Relaxed point defects in Be2Ge2AsP3 (C2)

Each is one defect in a periodic cell, named by the atoms that it adds and removes. Nearby atoms may have rearranged, and its site needn't be the most stable one. Unless it was free, the lattice is the bulk crystal's, which may come from another functional.

One interstitial Mg atom (As6Be12Ge12MgP18, charge +2), relaxed in r2SCAN:
49
Lattice="3.5369 -7.8521 4.6885 3.5369 7.8521 4.6885 -4.6647 0 9.3875" pbc="T T T"
P 1.144 -3.878 3.636
P 1.129 1.358 3.633
Be -0.524 0.031 4.053
As 3.485 3.83 4.718
Be 1.767 -2.628 5.298
Be 1.693 2.617 5.304
P 0.197 -1.182 5.704
Ge 4.123 -5.188 6.481
Ge 4.101 0.101 6.464
Ge 4.147 5.322 6.499
P 2.375 -3.756 7.033
P 2.375 1.531 7.034
P 2.374 6.72 7.033
Ge 0.629 -5.188 7.586
Ge 0.649 0.103 7.603
Ge 0.602 5.321 7.568
P -1.169 -3.868 8.31
P -1.224 1.32 8.261
P 4.552 -1.184 8.361
Be 2.98 -2.628 8.771
Be -2.863 -0.009 8.784
Be 3.054 2.618 8.766
As 1.204 -6.672 9.381
As 1.189 -1.438 9.37
As 1.264 3.831 9.351
Be -0.622 2.516 9.892
Be -0.618 -2.603 10.016
Be 5.272 0.03 10.016
P 3.604 -3.879 10.43
P -2.26 -1.269 10.442
P 3.621 1.358 10.433
Ge 1.792 -5.149 11.142
Ge 1.98 5.429 11.113
Ge 1.849 0.038 11.15
P 0.042 -3.742 11.727
P 0.043 1.388 11.728
Mg 0.043 3.891 11.729
P 0.042 6.712 11.728
Ge -1.707 -5.149 12.313
Ge -1.763 0.038 12.304
Ge -1.894 5.428 12.341
P 2.344 -1.268 13.012
Be 0.702 -2.602 13.439
Be 0.704 2.512 13.565
As -1.12 -6.671 14.074
As -1.104 -1.439 14.083
Be 2.947 -0.011 14.675
P 1.255 -3.868 15.143
P 1.308 1.319 15.194

One interstitial Mg atom (As6Be12Ge12MgP18), loosely relaxed in r2SCAN:
49
Lattice="3.5369 -7.8521 4.6885 3.5369 7.8521 4.6885 -4.6647 0 9.3875" pbc="T T T"
P 1.152 -3.892 3.611
P 1.033 1.219 3.749
Be -0.576 -0.115 4.136
As 3.42 -6.759 4.741
As 3.513 -1.492 4.696
As 3.489 3.763 4.669
Be 1.723 -2.684 5.334
Be 1.697 2.558 5.316
P 0.064 -1.348 5.789
Ge 4.116 0.009 6.482
Ge 4.105 5.273 6.451
Ge 4.094 -5.175 6.706
P 2.382 1.454 7.041
P 2.349 6.687 7.034
P 2.276 -3.801 7.095
Ge 0.545 -5.193 7.605
Ge 0.66 -0.004 7.598
Ge 0.608 5.272 7.608
P 4.605 -1.337 8.318
P -1.129 1.339 8.327
Be 3.118 2.588 8.723
Be 2.96 -2.662 8.782
Be -2.838 0.017 8.83
As 1.386 3.788 9.349
As 1.173 -6.722 9.37
As 1.19 -1.453 9.427
Be -0.645 -2.625 9.991
Be 5.167 -0.087 9.99
Be -0.407 2.668 9.972
P -1.514 4.545 10.169
P 3.623 -3.911 10.435
P 3.608 1.355 10.412
P -2.276 -1.278 10.469
Ge 1.836 -5.21 11.107
Ge 1.807 0.11 11.152
Ge 1.784 5.28 11.221
P 0.033 -3.809 11.729
P -0.005 1.482 11.726
P 0.088 6.782 11.807
Ge -1.797 -5.243 12.273
Ge -1.772 0.051 12.327
Ge -1.694 5.347 12.296
P 2.352 -1.233 12.996
P 2.267 3.916 13.055
Be 0.695 -2.473 13.385
Be 0.623 2.584 13.478
Mg 0.62 -5.009 13.927
Be 2.926 -0.028 14.727
P 1.246 1.29 15.114

One interstitial Mg atom (As6Be12Ge12MgP18, charge +1, atomic moments summing to 0.5 μB), loosely relaxed in r2SCAN:
49
Lattice="3.5369 -7.8521 4.6885 3.5369 7.8521 4.6885 -4.6647 0 9.3875" pbc="T T T"
P 1.154 -3.882 3.634
P 1.137 1.379 3.613
Be -0.503 0.051 4.03
As 3.472 3.841 4.699
Be 1.817 -2.631 5.278
Be 1.693 2.626 5.302
P 0.304 -1.141 5.619
Ge 4.133 -5.172 6.452
Ge 4.098 0.089 6.499
Ge 4.136 5.318 6.494
P 2.368 -3.759 7.032
P 2.38 1.545 7.035
P 2.372 6.727 7.027
Ge 0.612 -5.186 7.619
Ge 0.654 0.1 7.563
Ge 0.613 5.32 7.577
P -1.22 1.303 8.272
P -1.205 -3.915 8.352
P 4.474 -1.187 8.415
Be 2.928 -2.642 8.792
Be -2.869 -0.028 8.766
Be 3.054 2.63 8.771
As 1.207 -6.695 9.387
As 1.143 -1.444 9.361
As 1.28 3.851 9.372
Be -0.603 2.53 9.883
Be -0.644 -2.628 10.017
Be 5.248 0.037 10.019
P 3.593 -3.882 10.438
P -2.27 -1.276 10.438
P 3.609 1.371 10.448
Ge 1.833 0.034 11.142
Ge 2.059 5.491 11.142
Ge 1.791 -5.168 11.151
P 0.045 -3.748 11.727
P 0.036 1.404 11.724
Mg 0.062 3.937 11.733
P 0.027 6.668 11.734
Ge -1.707 -5.163 12.3
Ge -1.758 0.032 12.307
Ge -1.934 5.48 12.326
P 2.352 -1.269 13.009
Be 0.727 -2.617 13.437
Be 0.684 2.505 13.579
As -1.127 -6.682 14.068
As -1.06 -1.443 14.089
Be 2.944 -0.034 14.696
P 1.278 -3.874 15.131
P 1.295 1.294 15.192
